Relaxed surfaces of Mo6Nb11ReO48 (P1)

Miller indices refer to the conventional cell with roughly a = 11.5 Å, b = 8.0 Å, c = 10.2 Å, alpha = 89.5°, beta = 79.1°, gamma = 89.8°. A slab's termination, or an adsorbate's site, needn't be the most stable one. Unless it was free, the lattice is the bulk crystal's, which may come from another functional.

A (010) slab (12 Mo, 22 Nb, 96 O and 2 Re atoms), relaxed in r2SCAN with the first 57 atoms held:
132
Lattice="10.3097 0 0 2.1069 11.2281 0 0 0 30.858" pbc="T T F"
Nb 0.787 3.797 13.143
Nb 1.493 7.529 13.143
Nb 0.064 0.052 13.161
O 8.562 0.478 13.425
O 0.996 1.811 13.439
O 2.986 3.332 13.421
O 9.309 4.156 13.428
O 5.589 4.883 13.417
O 1.651 5.548 13.406
O 3.626 7.135 13.444
O 9.994 7.894 13.426
O 6.289 8.59 13.425
O 2.323 9.328 13.431
O 4.375 10.9 13.425
O 4.824 1.141 13.514
O 7.076 2.673 13.501
O 8.499 10.162 13.546
O 7.806 6.376 13.588
Re 6.717 0.837 13.746
Mo 3.035 1.431 13.725
Nb 3.776 5.17 13.704
Nb 4.475 8.906 13.705
Mo 7.448 4.564 13.775
Mo 8.166 8.346 13.778
O 0.087 0.052 15.388
O 6.714 0.829 15.442
O 3.033 1.409 15.438
O 0.872 3.737 15.371
O 1.539 7.495 15.373
O 7.424 4.474 15.483
O 3.768 5.13 15.485
O 8.149 8.338 15.482
O 4.474 8.928 15.487
Nb 0.812 3.752 17.143
Nb 1.515 7.492 17.143
Nb 0.092 0.012 17.161
O 8.533 0.373 17.44
O 0.978 1.784 17.409
O 2.96 3.336 17.437
O 9.268 4.077 17.368
O 1.663 5.529 17.398
O 3.647 7.103 17.426
O 9.976 7.86 17.394
O 2.357 9.291 17.393
O 4.339 10.859 17.438
O 4.926 1.036 17.451
O 5.66 4.79 17.475
O 7.849 6.41 17.462
O 6.352 8.517 17.485
O 8.519 10.155 17.508
O 7.1 2.637 17.581
Mo 7.527 4.722 17.747
Nb 3.802 5.13 17.682
Nb 4.499 8.872 17.685
Mo 6.786 0.95 17.825
Nb 3.078 1.389 17.76
Mo 8.223 8.451 17.768
O 10.283 0.061 7.347
O 0.771 3.746 7.327
O 1.457 7.512 7.318
Nb 10.303 0.041 9.043
Nb 11.015 3.774 9.022
Nb 1.411 7.521 9.014
O 9.095 4.136 9.225
O 5.516 4.819 9.217
O 9.812 7.9 9.244
O 6.212 8.575 9.231
O 8.389 0.406 9.34
O 4.804 1.076 9.257
O 0.954 1.794 9.344
O 2.953 3.35 9.283
O 1.656 5.535 9.318
O 3.652 7.102 9.263
O 2.355 9.287 9.32
O 4.342 10.851 9.276
O 7.671 6.394 9.437
O 6.95 2.625 9.528
O 8.365 10.138 9.478
Nb 3.703 5.15 9.718
Nb 4.402 8.897 9.723
Mo 6.654 0.877 9.834
Nb 2.995 1.409 9.76
Mo 7.377 4.641 9.764
Mo 8.078 8.371 9.772
O 0.075 0.052 11.389
O 0.805 3.753 11.363
O 1.504 7.519 11.366
O 6.601 0.79 11.546
O 3.071 1.396 11.5
O 7.396 4.584 11.454
O 3.761 5.152 11.452
O 8.085 8.284 11.463
O 4.45 8.901 11.459
O 0.797 3.747 19.332
O 1.514 7.53 19.345
O 0.086 0.077 19.364
O 7.597 4.607 19.447
O 3.721 5.148 19.444
O 4.418 8.921 19.448
O 6.785 0.799 19.537
O 3.054 1.41 19.516
O 8.283 8.306 19.465
Nb 0.177 0.046 21.105
Nb 0.878 3.775 21.082
Nb 1.605 7.521 21.093
O 4.923 1.125 21.532
O 7.174 2.609 21.545
O 2.973 3.317 21.485
O 5.707 4.865 21.461
O 1.663 5.546 21.522
O 6.416 8.567 21.484
O 2.358 9.357 21.541
O 4.385 10.944 21.467
O 8.716 0.441 21.619
O 0.989 1.823 21.594
O 9.461 4.083 21.609
O 3.627 7.149 21.571
O 10.192 7.892 21.64
O 8.621 10.178 21.569
O 7.96 6.373 21.67
Re 6.844 0.817 21.848
Mo 3.147 1.423 21.809
Nb 3.867 5.159 21.82
Nb 4.583 8.908 21.821
Mo 7.538 4.585 21.886
Mo 8.267 8.336 21.906
O 6.76 0.804 23.509
O 3.128 1.403 23.472
O 7.479 4.465 23.539
O 3.843 5.063 23.515
O 4.573 9.012 23.516
O 8.229 8.385 23.56
